Relaxed structures: Cd0.6875Mg0.3125S/Zn0.5625Mg0.4375S0.75Se0.25 on ZnSe0.8125Te0.1875(110)

Each layer is strained to the substrate's lattice, and an alloy is one quasirandom cell.

Bulk Cd0.6875Mg0.3125S, strained in its (110) plane (11 Cd, 5 Mg and 16 S atoms), relaxed in r2SCAN+rVV10:
32
Lattice="8.1034 0 0 0 11.46 0 0 0 8.2906" pbc="T T T"
S 2.031 4.303 1.033
S 6.075 4.295 1.032
Cd 4.057 5.825 1.015
Cd 8.101 5.795 1.024
S 2.027 9.941 0.986
S 6.077 9.885 1.037
Cd 4.069 11.421 1.031
Cd 8.087 11.436 1.026
S 4.052 1.38 3.115
Cd 2.017 2.879 3.123
Cd 6.084 2.881 3.125
S 8.048 7.207 3.111
Cd 2.038 8.619 3.144
Mg 6.076 8.616 3.127
S 8.101 1.35 3.163
S 4.114 7.171 3.17
S 2.08 4.361 5.177
S 6.014 4.353 5.181
Mg 4.052 5.79 5.183
Cd 8.096 5.784 5.194
S 6.146 9.947 5.187
Cd 4.07 11.397 5.19
Mg 8.086 11.435 5.183
S 1.958 10.01 5.258
S 8.098 1.363 7.19
Cd 2.017 2.881 7.232
Cd 6.086 2.886 7.234
S 4.051 7.221 7.178
Mg 2.027 8.596 7.25
Mg 6.075 8.601 7.245
S 4.056 1.397 7.251
S 8.102 7.254 7.253

Bulk Zn0.5625Mg0.4375S0.75Se0.25, strained in its (110) plane (7 Mg, 12 S, 4 Se and 9 Zn atoms), relaxed in r2SCAN+rVV10:
32
Lattice="8.1034 0 0 0 11.46 0 0 0 7.6994" pbc="T T T"
S 6.065 4.339 0.972
S 2.027 4.433 1.015
Zn 4.078 5.703 0.987
Zn 8.067 5.686 0.972
S 6.145 9.971 0.983
S 1.98 10.097 0.981
Mg 4.092 11.437 0.966
Zn 8.08 11.381 1.022
S -0.001 1.498 2.798
S 4.037 1.577 2.839
Zn 6.096 2.83 2.795
Zn 1.996 2.884 2.798
S 4.109 7.192 2.803
Zn 6.099 8.47 2.803
S 8.049 7.123 2.857
Mg 2.019 8.542 2.87
Mg 0.005 11.421 4.729
Mg 3.998 0.063 4.783
Se 6.139 4.259 4.796
Se 1.978 4.362 4.764
Mg 4.106 5.797 4.807
Zn 8.067 5.782 4.805
Se 6.036 9.908 4.799
S 2.029 10.026 4.815
Se 8.046 1.439 6.805
S 4.118 1.508 6.759
Mg 2.078 2.876 6.835
Zn 6.046 2.882 6.821
S 8.051 7.113 6.768
S 4.109 7.181 6.835
Mg 2.014 8.546 6.779
Zn 6.104 8.494 6.827

A superlattice of the two layers (22 Cd, 24 Mg, 56 S, 8 Se and 18 Zn atoms), relaxed in r2SCAN:
128
Lattice="8.1034 0 0 0 11.46 0 0 0 31.98" pbc="T T T"
S 6.066 4.2 0.987
Cd 8.076 5.744 0.975
S 6.076 9.802 1.048
S 2.044 9.923 1.041
Cd 4.102 11.403 1.007
S 2.04 4.29 1.095
Cd 4.085 5.786 1.078
Cd 8.072 11.367 1.149
S 4.056 1.327 3.129
Cd 6.084 2.839 3.133
S 8.041 7.141 3.093
Cd 2.02 2.834 3.174
S 4.122 7.115 3.238
Cd 2.037 8.553 3.174
Mg 6.075 8.555 3.159
S 8.1 1.307 3.268
S 2.081 4.319 5.23
S 6.016 4.304 5.202
Mg 4.056 5.735 5.248
Cd 8.094 5.746 5.209
S 6.145 9.888 5.213
Cd 4.068 11.347 5.212
S 1.961 9.944 5.292
Mg 8.089 11.363 5.259
S 4.054 7.165 7.234
S 4.054 1.34 7.282
S 8.094 1.301 7.253
Cd 2.012 2.827 7.28
Cd 6.086 2.834 7.261
S 8.098 7.204 7.285
Mg 2.031 8.534 7.28
Mg 6.069 8.551 7.272
S 2.024 9.876 9.309
S 6.075 4.234 9.361
S 2.022 4.252 9.371
Cd 4.057 5.767 9.368
Cd 8.093 5.752 9.362
S 6.07 9.819 9.366
Cd 4.064 11.364 9.357
Cd 8.082 11.371 9.38
S 4.047 1.317 11.451
S 8.097 1.278 11.525
Cd 2.01 2.821 11.46
Cd 6.083 2.822 11.46
S 4.111 7.112 11.527
S 8.034 7.151 11.465
Cd 2.031 8.555 11.466
Mg 6.064 8.558 11.459
S 2.074 4.324 13.501
S 6.013 4.312 13.509
S 6.138 9.866 13.528
Cd 4.064 11.338 13.533
Mg 8.084 11.348 13.535
Mg 4.049 5.745 13.55
Cd 8.091 5.754 13.574
S 1.957 9.923 13.599
S 8.088 1.29 15.54
S 4.051 1.371 15.577
Cd 1.994 2.851 15.564
Cd 6.094 2.86 15.575
S 4.047 7.126 15.588
Mg 2.012 8.533 15.603
Mg 6.081 8.534 15.591
S 8.097 7.138 15.709
Zn 4.056 5.746 17.507
S 1.959 10.11 17.493
S 6.133 10.07 17.528
Zn 8.089 11.445 17.482
S 6.071 4.439 17.581
S 2.017 4.456 17.557
Zn 8.083 5.731 17.594
Mg 4.049 11.441 17.552
S 0.001 1.548 19.276
Zn 2.002 2.913 19.333
S 4.098 7.263 19.314
Zn 6.098 8.553 19.339
S 4.039 1.614 19.391
Zn 6.091 2.881 19.352
S 8.044 7.19 19.449
Mg 1.999 8.595 19.399
Mg 0.034 0.031 21.227
Mg 4.023 0.11 21.339
Se 1.983 4.413 21.296
Mg 4.099 5.868 21.321
Se 6.063 9.976 21.346
S 2.046 10.087 21.338
Se 6.126 4.31 21.358
Zn 8.065 5.826 21.376
Se 8.057 1.49 23.322
S 4.108 1.551 23.315
S 8.055 7.172 23.32
Mg 2.002 8.616 23.304
Mg 2.078 2.94 23.371
Zn 6.042 2.915 23.374
S 4.099 7.245 23.354
Zn 6.104 8.549 23.37
Mg 4.086 0.022 25.224
S 6.065 4.391 25.212
Zn 8.072 5.729 25.209
Zn 4.081 5.769 25.211
S 6.143 10.033 25.222
S 1.978 10.149 25.215
S 2.035 4.483 25.259
Zn 8.083 11.443 25.252
S 0.006 1.561 27.03
Zn 2.007 2.934 27.046
Zn 6.097 2.89 27.044
S 4.106 7.259 27.03
Zn 6.103 8.536 27.047
S 4.045 1.625 27.089
S 8.05 7.177 27.08
Mg 2.008 8.598 27.101
Mg 0.045 0.039 28.965
Mg 4.025 0.108 29.028
Se 1.984 4.407 29.026
Zn 8.071 5.828 29.018
Mg 4.1 5.855 29.021
Se 6.07 9.999 29.033
S 2.05 10.099 29.039
Se 6.132 4.313 29.053
S 8.062 7.247 30.895
S 4.114 1.537 31.003
Se 8.068 1.502 31.044
S 4.104 7.287 30.995
Mg 2.024 8.611 30.986
Zn 6.097 8.558 31.038
Mg 2.091 2.912 31.097
Zn 6.042 2.883 31.053
